Relaxed structures: amorphous SiO2/HfO2 with an oxide layer of 75% Y and 25% Ca

Each slab has the added oxide between SiO2 below and HfO2 above. Learned potentials melted, quenched and relaxed it. DFT then relaxed only its middle, for up to 12 steps.

A slab (Ca2Hf24O107Si24Y6), relaxed in r2SCAN:
163
Lattice="10.5 0 0 0 10.5 0 0 0 29" pbc="T T F"
O 5.676 0.878 5.18
O 5.989 3.707 5.312
O 4.788 8.552 5.396
O 7.83 5.786 5.587
O 5.156 6.067 5.942
O -0.001 6.681 6.035
Si 5.198 10.013 5.999
Si 5.959 2.256 6.062
Si 6.423 5.077 6.088
O 2.629 6.923 6.074
Si 4.192 7.309 6.302
Si 8.938 6.659 6.442
O 8.448 8.192 6.435
O 2.158 2.069 6.456
O 1.403 4.589 6.451
O 8.978 0.225 6.67
O 7.445 2.252 6.685
O 3.774 10.405 6.668
Si 1.363 6.176 6.774
O 10.113 2.678 6.978
O 6.44 9.789 7.02
Si 1.163 3.161 7.138
O 4.737 2.256 7.162
Si 8.029 9.513 7.228
Si 3.377 1.341 7.252
Si 8.837 1.728 7.282
O 6.666 4.734 7.682
O 4.245 7.67 7.899
O 8.926 6.031 7.952
O 1.363 6.406 8.402
O 6.693 7.176 8.523
Si 7.486 5.762 8.636
O 2.813 1.052 8.749
O 1.645 3.34 8.693
O 8.263 9.516 8.838
O 8.643 1.626 8.89
Si 5.213 7.354 9.14
Si 2.301 2.275 9.705
Si 8.512 0.266 9.791
Si 1.01 6.877 9.929
O 5.351 8.743 10.043
O 7.686 5.25 10.13
O 1.208 8.521 10.112
O 4.677 6.218 10.163
O 3.617 2.771 10.484
O 10.071 6.521 10.528
O 9.825 10.36 10.63
O 7.158 0.224 10.671
O 1.134 1.997 10.758
O 2.135 6.168 10.883
O 5.991 3.569 11.101
Si 6.257 9.451 11.184
Si 0.477 9.407 11.266
Si 7.283 4.439 11.47
Si 3.633 6.163 11.457
Si 4.514 3.325 11.677
O 8.483 3.386 11.829
O 7.129 8.33 11.98
O 1.529 10.397 12.094
O 3.904 4.723 12.22
Y 8.903 7.01 12.215
Si 1.082 1.488 12.295
O 5.311 10.195 12.324
O 3.89 7.318 12.541
O 10.487 8.463 12.476
O 7.187 5.54 12.636
O 10.006 1.443 12.755
Si 8.619 2.214 12.925
O 4.724 2.277 12.918
O 7.267 1.351 13.033
Si 5.694 0.993 13.234
O 1.932 2.395 13.269
Ca 2.157 8.56 13.715
Y 5.806 7.334 13.781
O 8.668 2.82 14.441
O 5.547 0.663 14.796
O 10.114 5.01 14.8
O 7.742 7.364 14.907
Y 2.662 3.338 15.047
O 2.464 10.375 14.972
O 5.49 5.691 15.105
O 2.363 5.58 15.151
O 0.25 7.983 15.24
Si 9.831 3.536 15.352
O 4.46 8.422 15.381
O 8.857 10.374 15.582
O 0.611 2.645 15.793
Hf 9.01 8.451 16.021
Hf 4.073 10.337 16.036
Hf 0.754 6.205 16.11
Y 7.307 5.278 16.239
Ca 0.71 0.295 16.282
Y 7.456 1.439 16.264
O 3.62 1.972 16.527
Y 4.109 6.472 16.541
O 8.904 3.619 16.682
O 6.252 3.228 16.807
O 9.142 6.629 17.217
O 2.105 7.29 17.228
O 5.9 0.319 17.345
O 3.259 4.46 17.385
O 0.579 4.892 17.7
O 2.693 9.987 17.74
O 5.897 5.652 17.846
O 9.889 9.257 17.751
Hf 4.646 3.081 17.911
O 8.772 1.484 18.205
Hf 10.061 3.163 18.387
O 5.766 8.336 18.475
O 0.788 1.437 18.725
Hf 2.299 8.193 18.986
O 4.378 1.466 19.204
Hf 2.36 5.111 19.167
Hf 9.481 6.116 19.238
Hf 5.82 10.162 19.175
Hf 9.574 10.465 19.214
O 8.687 4.265 19.303
O 3.709 6.758 19.256
Hf 2.563 0.674 19.4
Hf 5.887 6.661 19.485
O 0.94 6.779 19.568
O 4.09 4.096 19.766
O 7.817 6.937 19.777
O 7.739 9.803 19.792
O 0.879 3.898 19.876
O 3.927 9.468 19.868
O 0.983 9.59 19.851
O 2.502 0.213 21.438
O 6.001 0.217 21.438
O 9.494 0.218 21.439
O 2.503 5.463 21.437
O 6 5.466 21.437
O 9.494 5.467 21.438
O 2.506 2.937 21.629
O 6.006 2.94 21.634
O 9.506 2.942 21.635
O 2.507 8.188 21.63
O 6.007 8.191 21.635
O 9.505 8.192 21.635
Hf 0.756 4.054 21.921
Hf 4.256 4.055 21.921
Hf 7.755 4.057 21.924
Hf 0.757 9.304 21.922
Hf 4.257 9.304 21.923
Hf 7.755 9.307 21.926
Hf 2.506 1.468 23.021
Hf 6.006 1.469 23.024
Hf 9.505 1.471 23.024
Hf 2.507 6.717 23.02
Hf 6.006 6.718 23.023
Hf 9.505 6.72 23.023
O 0.753 0.175 23.391
O 4.257 0.175 23.394
O 7.751 0.178 23.398
O 0.759 2.616 23.448
O 4.254 2.616 23.448
O 7.757 2.619 23.45
O 0.753 5.425 23.389
O 4.256 5.424 23.393
O 7.751 5.427 23.396
O 0.758 7.865 23.447
O 4.255 7.866 23.449
O 7.757 7.869 23.45

A slab (Ca2Hf24O107Si24Y6), relaxed in r2SCAN:
163
Lattice="10.5 0 0 0 10.5 0 0 0 29" pbc="T T F"
O 8.543 4.627 5.439
O 1.223 1.496 5.47
O 0.797 4.043 5.463
O 10.306 6.548 5.461
O 5.775 4.204 5.7
O 3.434 2.932 5.754
O 0.224 9.252 5.799
Si 10.056 5 5.943
Si 1.808 2.898 6.079
Si 1.114 0.074 6.251
Si 7.151 4.893 6.263
O 6.842 6.506 6.295
O 2.092 7.518 6.291
Si 0.482 7.724 6.343
O 2.669 10.062 6.305
O 4.549 8.046 6.601
Si 4.738 3.371 6.657
Si 3.081 8.616 6.939
Si 5.918 7.465 7.232
O 5.706 2.26 7.427
O 0.391 0.531 7.62
O 10.038 4.964 7.574
O 1.788 3.089 7.716
O 7.397 4.171 7.71
O 6.677 8.809 7.714
O 8.363 1.619 7.804
O 4.088 4.281 7.853
O 0.072 7.45 7.919
Si 7.131 2.637 8.194
Si 9.507 0.617 8.427
O 5.611 6.534 8.524
O 2.691 8.867 8.504
O 8.942 9.605 8.532
Si 2.647 4.184 8.589
O 1.87 5.605 8.578
Si 0.286 5.98 8.599
Si 7.537 9.067 9.059
O 6.981 2.638 9.776
O 9.85 1.102 9.883
Si 6.434 6.563 9.95
O 7.659 7.667 9.861
O 10.01 5.937 10.032
O 3.001 3.716 10.104
Si 2.762 9.175 10.094
O 6.782 10.065 10.091
O 7.35 5.262 10.276
O 4.213 9.74 10.55
O 1.526 10.101 10.586
O 9.391 3.48 10.717
Si 8.857 5.004 10.844
O 2.628 7.746 10.851
O 5.337 7.022 11.042
Si 9.575 1.947 11.186
Si 5.593 10.248 11.232
Si 6.762 2.272 11.313
O 5.455 1.366 11.37
Si 2.954 4.081 11.713
Si 3.842 7.106 11.751
O 8.137 1.492 11.874
O 3.4 5.599 11.954
Si 0.937 0.046 12.085
Ca 10.043 7.505 12.114
O 0.315 1.6 12.158
O 1.489 3.868 12.215
O 6.637 3.534 12.3
O 9.012 5.422 12.372
O 10.031 9.733 12.389
O 4.073 3.388 12.696
O 6 9.762 12.706
O 2.116 10.403 13.14
O 3.923 7.805 13.17
Si 5.486 3.703 13.451
Y 0.07 4.367 13.638
Y 8.127 9.965 13.629
O 0.793 6.556 13.693
O 8.325 7.88 13.672
O 5.789 5.084 14.235
Y 3.799 9.591 14.357
O 5.601 2.492 14.523
O 9.992 2.612 14.881
Ca 3.966 6.256 14.904
Y 7.502 6.534 15.021
O 2.059 4.921 15.362
O 9.472 5.501 15.37
O 9.423 10.134 15.535
O 5.653 0.147 15.564
Hf 0.424 0.969 15.61
Hf 0.88 6.523 15.619
O 5.528 7.863 15.577
O 2.255 0.136 15.735
O 2.559 7.923 15.734
Si 5.694 1.725 15.926
O 6.979 2.359 16.773
Y 9.333 3.793 16.869
O 4.466 2.204 16.974
O 7.809 7.748 17.016
O 0.706 2.413 17.076
Hf 5.939 9.002 17.123
O 0.349 7.899 17.151
O 7.378 5.065 17.267
O 4.252 5.15 17.311
Hf 2.148 9.204 17.303
Y 2.336 3.92 17.393
O 0.556 5.255 17.413
O 7.519 10.293 17.463
O 0.447 10.452 17.482
Hf 9.238 9.204 17.599
O 4.08 9.832 17.552
Hf 5.809 3.895 17.801
O 2.44 7.619 18.643
O 5.7 7.587 18.605
O 9.179 2.375 18.672
Hf 4.08 1.021 18.846
Hf 7.631 6.486 18.805
Hf 7.537 1.225 18.91
Hf 0.607 1.379 18.922
Hf 4.022 6.443 18.945
Hf 0.471 6.54 18.919
O 2.457 2.333 18.954
O 9.256 7.763 19.097
O 5.832 2.453 19.17
O 9.274 5.255 19.319
O 2.234 10.377 19.281
O 2.332 5.177 19.36
O 5.853 5.173 19.392
O 5.803 10.416 19.357
O 9.274 10.41 19.358
O 0.544 1.076 20.995
O 4.05 1.072 20.99
O 7.555 1.073 20.99
O 0.553 6.328 21.004
O 4.06 6.327 20.996
O 7.554 6.326 20.999
O 0.551 3.802 21.193
O 4.054 3.799 21.181
O 7.553 3.798 21.19
O 0.549 9.048 21.196
O 4.05 9.047 21.189
O 7.554 9.045 21.192
Hf 2.304 4.918 21.48
Hf 5.804 4.916 21.478
Hf 9.301 4.917 21.486
Hf 2.3 10.165 21.479
Hf 5.802 10.161 21.473
Hf 9.3 10.165 21.48
Hf 0.55 2.329 22.58
Hf 4.052 2.33 22.572
Hf 7.551 2.325 22.576
Hf 0.551 7.581 22.59
Hf 4.053 7.578 22.583
Hf 7.552 7.578 22.586
O 2.3 1.037 22.947
O 5.803 1.033 22.942
O 9.298 1.034 22.953
O 2.305 3.478 23.002
O 5.799 3.475 23.003
O 9.299 3.477 23.01
O 2.31 6.286 22.954
O 5.803 6.283 22.956
O 9.301 6.285 22.961
O 2.301 8.729 23.01
O 5.801 8.727 23.006
O 9.299 8.729 23.014

A slab (Ca2Hf24O107Si24Y6), relaxed in r2SCAN:
163
Lattice="10.5 0 0 0 10.5 0 0 0 29" pbc="T T F"
O 5.078 5.465 5.306
O 4.267 8.167 5.252
O 4.216 2.88 5.381
O 3.462 0.288 5.495
O 9.48 2.924 5.692
O 6.843 3.628 5.745
O 1.594 2.156 5.775
Si 5.203 6.975 5.931
O 1.657 8.867 5.891
Si 5.261 3.991 6.006
O 6.788 7.422 6.034
Si 3.259 9.254 6.003
O 10.28 0.239 6.128
Si 3.172 1.799 6.052
O 8.656 5.58 6.215
Si 0.085 1.847 6.324
Si 8.335 3.964 6.319
O 9.494 8.159 6.264
Si 0.212 9.227 6.615
Si 8.275 7.118 6.696
O 4.516 6.729 7.371
O 4.916 3.97 7.618
O 3.715 9.208 7.573
O 3.427 1.845 7.663
O 0.013 2.103 7.925
O 8.313 3.641 7.9
O 0.502 9.185 8.233
O 8.092 7.309 8.316
Si 3.869 7.798 8.371
Si 4.4 2.756 8.591
Si 9.313 2.744 8.793
O 2.362 7.375 8.799
O 5.733 1.923 8.986
Si 1.057 8.161 9.378
O 10.344 7.101 9.57
O 8.335 1.81 9.688
O 10.148 3.819 9.663
O 4.781 8.051 9.679
O 3.494 3.201 9.84
Si 8.758 7.242 9.768
O 2.015 0.796 10.21
Si 6.797 1.679 10.213
O 8.525 8.681 10.514
O 8.154 5.958 10.587
Si 2.589 2.186 10.738
O 1.4 8.73 10.888
O 6.828 0.221 10.969
Si 0.339 4.232 11.043
O 1.139 5.573 11.197
O 6.414 2.828 11.313
Si 4.828 8.155 11.285
O 1.382 3.052 11.457
Si 7.486 9.341 11.555
O 6.378 8.163 11.79
O 4.079 6.82 11.873
O 4.274 9.508 11.937
O 3.411 1.703 12.049
Hf 2.339 10.309 12.035
O 9.585 4.198 12.118
Si 8.504 5.413 12.091
Y 1.213 7.15 12.6
Si 6.072 3.6 12.687
O 9.199 6.715 12.762
O 4.657 4.398 12.885
O 7.197 4.773 12.855
O 8.148 9.572 13.043
Si 4.099 5.917 13.237
O 1.074 0.662 13.336
O 2.468 8.8 13.527
Ca 2.255 2.897 13.582
O 6.024 2.422 13.85
O 2.591 5.717 13.773
O 4.959 6.763 14.337
Hf 8.944 7.979 14.352
O 3.565 0.885 14.494
Y 4.389 9.075 14.547
O 0.317 7.816 14.567
Y 7.973 0.739 14.695
Si 4.976 1.587 14.895
O 5.917 0.272 15.143
Y 1.416 0.151 15.386
O 8.075 6.616 15.426
O 1.14 2.5 15.52
O 8.987 9.566 15.718
Ca 2.049 6.926 15.83
O 0.597 5.2 15.899
O 8.625 2.213 15.984
O 4.61 2.616 16.075
O 2.838 9.135 16.137
Y 5.997 6.341 16.285
Si 0.876 3.742 16.471
O 5.201 8.33 16.724
O 3.919 5.508 16.946
Y 9.281 5.851 17.222
O 7.302 4.714 17.46
O 0.138 7.754 17.476
O 10.402 0.497 17.563
O 2.078 3.68 17.622
O 10.146 3.72 17.619
O 2.491 0.66 17.664
O 7.769 0.306 17.819
O 7.892 7.632 17.788
Hf 9.197 9.237 17.828
Hf 9.017 1.972 17.851
Hf 3.742 2.377 17.877
Hf 3.861 9.407 17.907
O 4.945 0.74 18.201
O 2.926 7.44 18.244
Si 3.749 6.001 18.458
O 4.905 3.466 18.976
O 5.306 6.174 18.984
Hf 6.657 4.224 19.24
Hf 6.514 0.337 19.342
Hf 1.229 0.557 19.29
O 0.222 5.783 19.265
Hf 1.134 7.615 19.287
Hf 1.052 3.917 19.41
Hf 6.74 7.59 19.396
O 5.386 9.096 19.386
O 7.602 2.352 19.499
O 0.029 9.306 19.486
O 10.45 2.192 19.564
O 2.807 5.45 19.694
O 2.592 9.42 19.718
O 2.554 2.276 19.784
O 7.92 9.291 19.82
O 7.816 5.837 19.879
O 1.466 0.543 21.445
O 6.715 0.54 21.446
O 1.466 4.041 21.447
O 6.713 4.042 21.447
O 1.465 7.542 21.445
O 6.716 7.538 21.445
O 3.993 0.542 21.646
O 9.245 0.539 21.645
O 3.993 4.045 21.646
O 9.243 4.037 21.646
O 3.994 7.543 21.644
O 9.244 7.54 21.643
Hf 2.883 2.293 21.93
Hf 8.132 2.288 21.931
Hf 2.882 5.794 21.931
Hf 8.133 5.789 21.93
Hf 2.883 9.291 21.93
Hf 8.134 9.29 21.93
Hf 0.221 0.538 23.033
Hf 5.468 0.54 23.033
Hf 0.219 4.037 23.033
Hf 5.468 4.042 23.034
Hf 0.218 7.538 23.032
Hf 5.471 7.54 23.032
O 1.517 2.289 23.403
O 6.763 2.29 23.402
O 1.517 5.792 23.404
O 6.767 5.793 23.405
O 1.517 9.29 23.403
O 6.766 9.293 23.402
O 4.323 2.294 23.458
O 9.575 2.287 23.458
O 4.326 5.794 23.457
O 9.576 5.788 23.455
O 4.325 9.291 23.457
O 9.575 9.288 23.457

A slab (Ca2Hf24O107Si24Y6), relaxed in r2SCAN:
163
Lattice="10.5 0 0 0 10.5 0 0 0 29" pbc="T T F"
O 6.141 0.869 5.181
O 4.824 8.987 5.302
O 6.362 3.542 5.408
O 5.346 5.989 5.36
O 8.602 1.873 5.468
O 3.577 0.885 5.802
Si 7.016 2.098 5.808
Si 4.957 0.007 5.909
O 0.947 1.643 5.942
O 10.083 3.88 5.931
O 1.465 5.712 6.036
O 9.335 6.486 5.992
Si 5.143 7.518 5.969
Si 9.977 2.309 6.277
Si 5.979 4.816 6.338
O 6.708 7.78 6.45
Si 10.425 5.354 6.488
Si 2.174 0.802 6.622
O 1.809 9.721 6.594
O 3.753 7.246 6.832
Si 7.979 6.825 6.868
O 7.331 5.355 7.057
Si 2.366 6.455 7.186
O 6.782 2.084 7.421
O 5.356 10.391 7.507
O 5.014 4.557 7.618
O 1.222 7.476 7.732
O 9.706 1.882 7.824
Si 1.21 9.049 7.941
O 10.347 5.186 8.103
O 2.41 1.189 8.218
O 8.545 7.534 8.187
O 10.334 9.829 8.217
Si 6.513 0.741 8.278
O 2.702 5.34 8.313
O 7.905 10.429 8.297
Si 9.359 0.531 8.658
Si 4.13 4.897 8.934
O 2.075 9.379 9.292
Si 2.707 0.334 9.593
O 1.112 3.506 9.597
Si 10.419 4.564 9.605
O 6.243 1.242 9.767
O 3.728 3.558 9.773
Si 8.316 7.635 9.771
O 4.965 5.923 9.859
O 7.669 6.197 10.114
O 9.59 0.747 10.233
O 9.134 3.746 10.165
O 4.161 10.467 10.175
O 9.823 7.913 10.307
Si 2.36 3.038 10.494
O 7.352 8.663 10.585
O 2.183 1.423 10.677
O 6.585 3.985 10.707
Si 6.302 5.582 10.74
O 0.252 5.586 10.891
Si 5.274 0.836 10.983
Si 7.998 3.53 11.323
Si 10.44 7.078 11.533
O 7.893 1.98 11.744
Si 9.179 0.969 11.789
O 4.744 1.979 11.926
O 2.237 3.649 11.986
O 6.003 10.29 12.034
Si 7.268 9.218 12.122
O 1.257 7.751 12.156
O 6.137 5.999 12.252
O 8.629 10.067 12.432
O 10.3 1.666 12.68
O 8.495 4.326 12.674
O 9.331 7.037 12.695
Y 0.248 3.727 13.032
O 3.677 8.263 13.021
O 6.77 8.362 13.385
Y 3.588 2.715 13.523
Si 2.201 7.784 13.473
Y 4.771 6.377 13.783
Hf 8.406 5.963 14.056
O 2.407 6.259 14.071
Y 4.988 9.735 14.067
O 3.706 0.859 14.624
O 1.594 3.191 14.63
O 4.325 4.372 14.744
O 1.691 8.651 14.749
O 10.087 5.163 14.764
O 6.556 5.882 15.037
O 8.462 7.468 15.541
O 4.725 7.912 15.479
Y 1.757 5.034 15.778
Ca 1.972 1.369 15.91
Ca 10.235 8.694 15.851
O 6.346 9.783 15.981
Hf 6.634 7.595 16.279
Hf 5.05 4.249 16.592
O 6.032 2.536 16.704
Y 2.903 8.347 16.728
O 3.151 3.202 16.841
O 1.082 10.095 17.011
O 3.536 5.956 17.055
Hf 6.139 0.673 17.323
O 1.004 7.169 17.273
O 6.285 5.789 17.497
O 4.128 0.253 17.717
O 8.04 0.22 17.869
O 0.885 2.086 18.018
O 7.611 7.914 18.243
O 4.556 8.159 18.411
O 8.761 4.176 18.683
Hf 2.915 2.959 18.762
O 4.532 4.133 18.782
Hf 0.83 0.175 18.874
Hf 4.302 6.179 18.928
Hf 7.766 5.904 18.966
O 1.507 4.219 19.177
Hf 0.795 7.45 19.226
O 2.161 9.089 19.175
O 10.003 9.146 19.246
Hf 10.304 3.178 19.345
Hf 8.011 9.544 19.358
Hf 4.099 9.811 19.463
O 6.06 0.005 19.553
O 2.631 1.093 19.781
O 9.724 1.272 19.835
O 2.542 6.548 19.819
O 9.575 6.504 19.783
O 6.085 6.27 19.929
O 7.788 2.65 21.44
O 0.786 2.651 21.443
O 4.28 2.653 21.441
O 0.785 7.9 21.438
O 4.28 7.902 21.438
O 7.787 7.9 21.435
O 0.789 0.124 21.632
O 4.288 0.127 21.632
O 7.789 0.125 21.634
O 0.79 5.372 21.634
O 4.287 5.376 21.633
O 7.79 5.374 21.627
Hf 2.538 1.244 21.925
Hf 6.039 1.242 21.924
Hf 9.54 1.242 21.925
Hf 2.538 6.493 21.924
Hf 6.04 6.492 21.919
Hf 9.54 6.491 21.921
Hf 0.789 3.907 23.027
Hf 4.288 3.91 23.024
Hf 7.79 3.908 23.02
Hf 0.788 9.155 23.023
Hf 4.287 9.159 23.022
Hf 7.789 9.155 23.021
O 2.537 2.617 23.397
O 6.037 2.618 23.392
O 9.539 2.615 23.395
O 6.041 5.058 23.448
O 9.537 5.057 23.45
O 2.536 7.867 23.393
O 6.038 7.866 23.387
O 9.537 7.863 23.39
O 2.541 5.059 23.454
O 2.539 10.308 23.451
O 6.038 10.306 23.45
O 9.539 10.305 23.452

A slab (Ca2Hf24O107Si24Y6), relaxed in r2SCAN:
163
Lattice="10.5 0 0 0 10.5 0 0 0 29" pbc="T T F"
O 1.266 4.502 5.218
O 0.423 7.21 5.327
O 9.204 5.132 5.395
O 2.024 1.841 5.544
O 6.231 4.824 5.583
O 1.295 9.807 5.611
O 7.524 7.031 5.652
O 6.347 9.361 5.733
Si 0.225 5.643 5.783
O 9.134 9.117 5.766
O 3.734 3.728 5.927
Si 2.143 3.384 6.047
Si 7.704 5.474 5.989
Si 0.193 8.676 6.051
O 3.873 10.435 6.135
Si 7.675 8.526 6.213
Si 2.305 0.413 6.277
Si 4.957 4.532 6.612
Si 5.14 9.681 6.808
O 4.251 5.845 7.25
O 0.579 5.734 7.376
O 7.866 5.01 7.538
O 4.654 8.32 7.547
O 1.551 3.405 7.589
O 0.396 8.59 7.643
O 5.615 3.677 7.828
O 7.579 8.41 7.839
O 2.048 0.667 7.861
O 5.914 10.472 8.01
O 7.849 2.363 8.277
Si 4.088 7.032 8.337
Si 7.139 3.821 8.357
Si 1.022 4.642 8.501
O 2.556 7.418 8.688
Si 7.001 9.549 8.833
O 10.352 1.233 8.958
Si 1.189 8.236 8.991
Si 1.337 0.701 9.283
Si 8.788 1.502 9.341
O 8.158 0.028 9.367
O 10.177 4.63 9.429
O 2.21 4.948 9.567
O 4.917 6.729 9.643
O 7.008 4.393 9.885
O 1.435 9.604 9.863
O 0.254 7.275 9.977
O 6.542 8.742 10.128
O 2.164 1.571 10.32
Si 10.118 5.81 10.576
O 8.856 2.207 10.777
Si 5.538 7.678 10.814
Si 2.248 5.075 11.226
O 8.664 5.865 11.247
Si 7.164 5.1 11.34
O 4.644 1.87 11.451
Si 3.082 2.093 11.572
O 4.524 8.574 11.627
O 0.711 5.431 11.692
O 6.367 6.556 11.67
O 2.711 3.656 11.804
O 3.095 6.274 11.795
Y 2.502 8.314 11.882
Si 9.228 2.152 12.363
O 6.681 4.133 12.519
O 0.032 1.265 12.783
O 7.986 1.188 12.923
O 2.576 1.32 12.914
O 9.418 3.618 12.895
Y 5.781 2.135 13.227
O 9.106 9.123 13.544
Ca 7.466 7.49 13.576
O 6.564 9.633 13.697
Si 1.252 1.662 13.815
O 2.094 8.797 13.798
Si 8.064 10.297 13.851
O 1.177 3.179 14.319
O 4.739 3.22 14.732
O 8.517 5.863 14.652
Ca 0.071 7.783 14.731
Hf 9.811 4.322 14.788
O 0.851 5.718 14.9
O 4.586 0.457 15.103
O 8.058 3.206 15.121
O 1.367 0.777 15.151
Y 2.758 4.685 15.163
Y 6.436 4.696 15.28
O 7.924 0.308 15.387
O 4.547 5.957 15.434
Hf 2.786 9.761 15.404
Hf 6.099 9.667 15.768
O 7.072 7.894 15.863
O 4.378 8.627 16.165
O 1.475 8.515 16.335
Y 4.545 1.997 16.819
O 10.168 3.443 16.809
Y 8.148 2.034 16.918
O 2.695 3.224 16.918
O 6.263 3.282 17.043
Hf 4.534 6.863 17.233
O 2.772 0.479 17.279
O 2.699 5.787 17.252
O 6.385 5.811 17.337
O 6.245 0.389 17.434
O 9.948 0.852 17.408
O 9.852 6.153 17.435
Hf 1.117 1.943 17.461
Hf 7.936 7.219 17.64
O 9.264 8.663 17.622
Hf 1.176 7.194 17.83
O 3.218 7.98 18.385
O 6.473 8.514 18.483
Hf 9.843 4.535 18.734
O 8.18 3.39 18.794
Hf 6.295 4.34 18.818
Hf 2.878 4.382 18.827
O 4.517 3.203 18.912
Hf 2.776 9.782 18.935
Hf 9.868 10.014 18.858
O 1.072 3.295 18.971
Si 6.331 10.077 18.998
O 0.949 8.697 19.121
O 4.58 5.752 19.197
O 4.737 0.083 19.346
O 7.876 0.245 19.319
O 1.153 0.677 19.296
O 8.062 5.923 19.314
O 1.128 5.79 19.356
O 2.831 4.613 20.967
O 6.335 4.605 20.97
O 9.831 4.608 20.967
O 2.826 9.859 20.966
O 6.332 9.856 20.972
O 9.823 9.859 20.97
O 2.832 1.883 21.168
O 6.332 1.88 21.175
O 9.829 1.884 21.171
O 2.829 7.136 21.152
O 6.328 7.129 21.16
O 9.826 7.133 21.156
Hf 1.078 6.018 21.445
Hf 1.078 0.769 21.456
Hf 4.579 0.769 21.462
Hf 8.08 0.766 21.463
Hf 4.577 6.016 21.45
Hf 8.079 6.014 21.45
Hf 2.828 8.599 22.546
Hf 9.828 8.598 22.549
Hf 2.832 3.355 22.552
Hf 6.333 3.351 22.557
Hf 9.833 3.354 22.555
Hf 6.329 8.597 22.55
O 1.08 4.644 22.918
O 4.579 4.642 22.922
O 8.083 4.642 22.925
O 1.074 9.888 22.921
O 4.574 9.887 22.924
O 8.077 9.886 22.93
O 1.083 2.203 22.983
O 4.581 2.203 22.989
O 8.083 2.201 22.991
O 1.079 7.448 22.972
O 4.576 7.447 22.976
O 8.078 7.445 22.977

A slab (Ca2Hf24O107Si24Y6), relaxed in r2SCAN:
163
Lattice="10.5 0 0 0 10.5 0 0 0 29" pbc="T T F"
O 4.432 2.27 5.107
O 1.666 3.479 5.223
O 6.175 0.134 5.392
O 7.003 2.709 5.524
O 9.395 3.806 5.451
Si 5.783 1.675 5.834
Si 3.135 2.977 5.84
O 8.606 9.774 5.776
O 6.801 7.912 6.049
O 7.207 5.324 6.067
O 0.163 8.031 6.098
Si 0.353 3.848 6.175
Si 7.929 3.869 6.177
Si 7.053 9.508 6.218
O 0.58 0.2 6.332
O 3.737 4.37 6.405
Si 10.016 9.482 6.515
O 2.503 6.864 6.551
O 2.725 1.775 6.845
O 0.433 5.36 6.792
Si 6.63 6.561 6.954
Si 0.928 6.899 7.005
Si 3.577 5.791 7.151
O 5.041 6.431 7.242
Si 1.262 1.297 7.335
O 0.365 2.667 7.322
O 5.627 1.62 7.468
O 8.175 3.65 7.764
O 6.676 9.743 7.791
O 9.646 9.429 8.083
O 7.392 6.573 8.398
Si 6.426 0.661 8.526
O 2.892 5.455 8.582
O 0.65 7.372 8.56
O 1.536 0.612 8.763
O 7.923 1.244 8.789
Si 8.024 2.821 9.143
Si 10.276 8.542 9.283
O 5.537 0.272 9.812
O 9.423 5.481 9.816
Si 8.227 6.56 9.775
O 6.606 3.178 9.908
O 9.348 2.971 10.039
O 1.296 4.183 10.032
Si 2.789 4.847 10.078
O 9.004 7.957 10.081
O 3.971 3.709 10.185
Si 1.482 0.321 10.345
O 0.818 9.269 10.332
Si 10.247 4.26 10.499
O 3.053 0.035 10.711
Si 5.325 3.233 10.925
O 7.095 6.286 10.863
Si 4.631 0.309 11.172
O 3.003 5.934 11.244
O 0.761 1.25 11.382
Ca 2.847 8.201 11.413
O 4.948 1.835 11.684
O 10.219 4.25 12.095
O 5.763 4.289 12.097
O 4.769 9.599 12.207
Si 6.546 5.775 12.278
O 5.39 6.789 12.767
O 8.003 1.842 12.982
Y 10.224 2.256 12.995
O 1.498 7.456 13.156
O 7.674 5.481 13.352
O 7.38 9.685 13.508
Y 3.509 5.777 13.606
Ca 0.012 5.637 13.905
Si 7.582 0.658 14.016
O 2.004 4.461 13.976
Y 5.709 8.523 14.063
O 1.624 10.027 14.236
Y 7.057 3.575 14.29
Si 1.819 8.433 14.408
O 9.269 3.724 14.578
O 3.451 8.09 14.635
O 5.02 4.416 14.796
O 6.31 1.298 14.868
O 8.867 0.731 15.065
O 0.746 2.257 15.094
O 3.481 1.759 15.431
O 6.379 6.897 15.735
Si 10.205 3.353 15.839
O 1.07 7.956 15.786
Hf 1.807 0.652 15.952
Y 2.551 3.799 15.97
O 3.467 5.82 16.175
O 5.74 9.402 16.232
Hf 4.932 0.758 16.324
O 0.531 4.647 16.27
Hf 5.459 5.343 16.496
O 8.554 9.082 16.521
Si 9.058 0.164 16.566
O 6.996 3.963 16.64
O 3.254 10.081 16.878
O 0.122 10.332 16.881
O 9.429 2.557 16.961
Y 3.198 7.829 16.96
Hf 6.883 8.211 17.437
O 1.814 2.013 17.542
Hf 10.215 8.213 17.617
O 8.174 0.79 17.804
O 5.5 1.866 17.824
O 5.187 7.003 18.006
O 8.574 6.96 17.969
Hf 7.854 2.916 18.149
O 1.451 7.328 18.23
O 4.373 4.354 18.471
O 9.114 4.114 19.006
O 6.982 9.303 19.074
O 1.474 4.157 19.221
O 9.823 9.28 19.179
Hf 1.387 2.246 19.406
Hf 5.099 2.696 19.537
O 6.582 4.331 19.532
Hf 8.393 0.01 19.739
Hf 8.418 5.76 19.689
Hf 5.088 5.87 19.687
Hf 1.481 5.981 19.719
O 6.929 1.767 20.039
O 10.13 1.553 20.1
O 3.295 1.996 20.132
O 10.175 6.646 20.205
O 3.298 6.699 20.18
O 6.755 6.838 20.218
O 1.497 0.336 21.819
O 4.999 0.339 21.819
O 8.505 0.335 21.82
O 1.496 5.585 21.82
O 4.995 5.588 21.818
O 8.505 5.587 21.82
O 1.497 2.864 22.015
O 4.994 2.867 22.012
O 8.494 2.864 22.017
O 1.493 8.114 22.019
O 4.993 8.115 22.015
O 8.491 8.113 22.018
Hf 3.245 1.752 22.303
Hf 6.743 1.754 22.304
Hf 10.245 1.751 22.303
Hf 3.243 7.003 22.305
Hf 6.742 7.002 22.306
Hf 10.243 7.001 22.306
Hf 1.496 4.337 23.404
Hf 4.994 4.338 23.403
Hf 8.498 4.337 23.404
Hf 1.494 9.588 23.405
Hf 4.994 9.588 23.404
Hf 8.494 9.587 23.405
O 3.244 0.383 23.775
O 6.746 0.382 23.774
O 10.246 0.381 23.777
O 3.246 3.192 23.829
O 6.742 3.192 23.828
O 10.246 3.191 23.827
O 3.244 5.633 23.777
O 6.745 5.631 23.775
O 10.247 5.632 23.779
O 3.245 8.443 23.83
O 6.74 8.441 23.832
O 10.242 8.441 23.829
